Ta6W2SeSTe14 (Pm)

Ta6W2SeSTe14 was derived from Nb3WSeTe7 (R3m; itself a constructed crystal) by replacing Nb by Ta, then replacing 50% of the Se by S in an ordered pattern.

We optimised the atoms and lattice with plane-wave r2SCAN+rVV10 in VASP, keeping the symmetry. For comparison we relaxed it with rev-vdW-DF2 (Quantum ESPRESSO).

Computing times, on virtual CPUs of a shared Intel Xeon server
Method | k-points | One run
r2SCAN+rVV10 (VASP) | 10×6×1 | not given
rev-vdW-DF2 (Quantum ESPRESSO) | 10×6×1 | 7.7 min on 16 CPUs
MS-PBEl (VASP) | 10×6×1 | not given
One run is the wall time to compute the 24-atom cell from scratch, at fixed geometry with those k-points, plus any analysis of its bands, orbitals and charges, which differs between methods.

The formation energy's elemental references include the S8 molecule. The density of states is a broadened average over interpolated bands, and can be 20% or more from the value at the Fermi level itself.

The crystal is monoclinic (Pm). Its primitive cell in POSCAR format:
Ta6W2SeSTe14
1.0
-1.8024 -3.1219 0
-5.431 3.1356 0.0133
1.8609 -1.0744 -27.7732
S Se Ta Te W
1 1 6 14 2
Direct
0.5 0.8927 0.1922
0 0.3911 0.1867
0 0.9857 0.0072
0.5 0.5197 0.0076
0 0.2345 0.7527
0.5 0.7684 0.7528
0.5 0.0176 0.498
0 0.485 0.4979
0 0.1428 0.4293
0.5 0.6476 0.4335
0 0.1907 0.5662
0.5 0.6925 0.5618
0.5 0.9332 0.3082
0 0.4335 0.3059
0.5 0.1494 0.9431
0 0.643 0.9388
0 0.693 0.0761
0.5 0.1934 0.0714
0 0.8923 0.6841
0.5 0.3978 0.6884
0 0.9408 0.8213
0.5 0.4427 0.8167
0 0.7508 0.2424
0.5 0.2365 0.2421

Its r2SCAN+rVV10 energy of mixing from Ta3WSeTe7 and Ta3WSTe7 in the R3m structure is −4 meV/atom.

Property | Method and value
Formation energy (eV/atom) | r2SCAN+rVV10 gives −0.354, rev-vdW-DF2 gives −0.278
Volume per atom (Å³) | r2SCAN+rVV10 gives 26.16, rev-vdW-DF2 gives 25.76
Density of states within 0.4 eV of E_F (states/eV per atom) | r2SCAN+rVV10 gives 0.50, rev-vdW-DF2 gives 0.59

It has no band gap in r2SCAN+rVV10, and the states at the Fermi level are mainly Ta d and Te p.